Relaxed structures: R-3m TlBiS2(0001) on Pnma BiF3(101)

4 cells of TlBiS2(0001) on 1 of BiF3(101), with [1-100] along [010]; the film is strained by +0.6% and −1.6% in the plane and +0.6% along its normal. The learned potential PET-MAD placed the film on the substrate, for up to three pairs of terminations. DFT then relaxed up to 6 Å on each side of the interface, with the rest of the substrate held and the rest of the film rigid, and the same atoms of each slab alone.

The interface (32 Bi, 60 F, 24 S and 12 Tl atoms), relaxed in r2SCAN+rVV10:
128
Lattice="7.1461 0 0 0 8.0665 0 0 0 56" pbc="T T F"
F 1.78 2.912 7.415
F 1.781 6.689 7.937
F 4.015 4.95 8.251
F 6.703 4.941 8.258
Bi 1.778 0.996 8.716
F 4.056 0.294 8.941
F 6.664 0.299 8.936
Bi 1.785 4.729 8.893
Bi 5.354 6.167 9.505
F 3.124 2.583 9.646
F 0.455 2.583 9.654
Bi 5.356 1.863 10.143
F 0.456 6.144 10.381
F 3.118 6.149 10.383
F 5.356 4.353 10.817
F 1.781 0.53 10.903
F 5.359 0.016 11.367
F 1.78 4.212 11.663
F 4.082 2.35 12.082
F 6.638 2.354 12.082
Bi 1.782 6.428 12.278
Bi 1.783 2.161 12.811
F 4.071 5.926 12.82
F 6.64 5.925 12.811
F 0.486 0.199 13.292
F 3.087 0.199 13.292
Bi 5.36 3.97 13.279
Bi 5.36 7.684 13.775
F 0.486 3.77 14.009
F 3.087 3.77 14.009
F 5.36 1.964 14.58
F 1.787 6.161 14.686
F 5.36 5.673 15.084
F 1.787 1.803 15.19
F 4.059 8.064 15.761
F 6.66 8.064 15.761
Bi 1.787 4.15 15.995
F 4.059 3.569 16.478
F 6.66 3.569 16.478
Bi 1.787 7.864 16.491
Bi 5.36 1.603 16.952
F 0.486 5.898 16.964
F 3.087 5.898 16.964
Bi 5.36 5.317 17.448
F 0.486 1.403 17.682
F 3.087 1.403 17.682
F 5.36 7.664 18.253
F 1.787 3.794 18.358
F 5.36 3.306 18.757
F 1.787 7.503 18.863
F 4.059 5.697 19.434
F 6.66 5.697 19.434
Bi 1.787 1.784 19.668
F 4.059 1.202 20.151
F 6.66 1.202 20.151
Bi 1.787 5.497 20.163
F 0.502 3.539 20.625
F 3.078 3.544 20.621
Bi 5.364 7.297 20.623
Bi 5.362 3.022 21.142
F 3.047 7.114 21.345
F 0.492 7.105 21.394
F 5.392 5.251 21.803
F 1.79 1.365 22.075
F 5.425 0.89 22.546
F 1.762 5.131 22.565
F 4.041 3.297 23.045
F 6.708 3.294 23.058
Bi 1.814 7.561 23.29
F 4.116 6.936 23.692
Bi 1.769 3.265 23.886
F 6.739 6.892 23.876
F 3.152 1.077 24.428
F 0.517 1.118 24.478
Bi 5.357 4.766 24.483
Bi 5.378 0.428 24.732
F 3.115 4.704 25.007
F 0.447 4.544 25.159
F 5.25 2.851 25.503
F 5.174 6.538 25.978
Tl 2.126 6.645 26.783
Tl 2.159 2.579 26.998
S 3.424 0.638 28.623
S 3.345 4.689 28.598
S 7.036 2.626 28.709
S 7.055 6.676 28.718
Bi 1.055 0.615 30.239
Bi 4.638 2.628 30.249
Bi 1.057 4.667 30.239
Bi 4.656 6.651 30.228
S 5.799 0.635 31.774
S 2.327 2.641 31.838
S 5.793 4.674 31.799
S 2.324 6.669 31.83
Tl 3.511 0.624 33.945
Tl 7.085 2.641 33.945
Tl 3.511 4.657 33.945
Tl 7.085 6.674 33.945
S 1.121 0.626 36.061
S 4.694 2.642 36.061
S 1.121 4.659 36.061
S 4.694 6.676 36.061
Bi 5.895 0.626 37.64
Bi 2.322 2.642 37.64
Bi 5.895 4.659 37.64
Bi 2.322 6.676 37.64
S 3.523 0.625 39.22
S 7.096 2.642 39.22
S 3.523 4.658 39.22
S 7.096 6.675 39.22
Tl 1.13 0.624 41.339
Tl 4.703 2.641 41.339
Tl 1.13 4.657 41.339
Tl 4.703 6.674 41.339
S 2.266 2.641 43.446
S 2.266 6.674 43.446
S 6.003 0.622 43.482
S 6.003 4.655 43.482
Bi 3.57 0.624 45.044
Bi 7.139 2.641 45.04
Bi 3.57 4.657 45.044
Bi 7.139 6.674 45.04
S 1.275 0.62 46.639
S 4.695 2.641 46.591
S 1.275 4.653 46.639
S 4.695 6.674 46.591
Tl 2.471 2.64 48.493
Tl 2.471 6.674 48.493

The strained slab of R-3m TlBiS2(0001) alone (12 Bi, 24 S and 12 Tl atoms), relaxed in r2SCAN+rVV10:
48
Lattice="7.1461 0 0 0 8.0665 0 0 0 35.84" pbc="T T F"
Tl 2.173 2.611 7.145
Tl 2.174 6.644 7.143
S 3.381 0.593 8.904
S 3.381 4.627 8.904
S 7.067 2.611 8.962
S 7.069 6.644 8.963
Bi 1.058 0.595 10.498
Bi 4.635 2.611 10.531
Bi 1.058 4.627 10.498
Bi 4.635 6.645 10.53
S 5.801 0.594 12.068
S 2.331 2.611 12.102
S 5.801 4.627 12.068
S 2.331 6.644 12.101
Tl 3.509 0.591 14.22
Tl 7.082 2.608 14.22
Tl 3.509 4.624 14.22
Tl 7.082 6.641 14.22
S 1.118 0.592 16.337
S 4.691 2.609 16.337
S 1.118 4.626 16.337
S 4.691 6.642 16.337
Bi 5.892 0.593 17.916
Bi 2.319 2.609 17.916
Bi 5.892 4.626 17.916
Bi 2.319 6.642 17.916
S 3.52 0.592 19.495
S 7.093 2.608 19.495
S 3.52 4.625 19.495
S 7.093 6.642 19.495
Tl 1.127 0.591 21.615
Tl 4.7 2.608 21.615
Tl 1.127 4.624 21.615
Tl 4.7 6.641 21.615
S 2.263 2.607 23.721
S 2.263 6.641 23.721
S 6 0.589 23.757
S 6 4.622 23.757
Bi 3.567 0.591 25.319
Bi 7.136 2.607 25.315
Bi 3.567 4.624 25.319
Bi 7.136 6.64 25.315
S 1.272 0.587 26.915
S 4.692 2.608 26.867
S 1.272 4.62 26.915
S 4.692 6.641 26.867
Tl 2.468 2.607 28.769
Tl 2.468 6.64 28.769
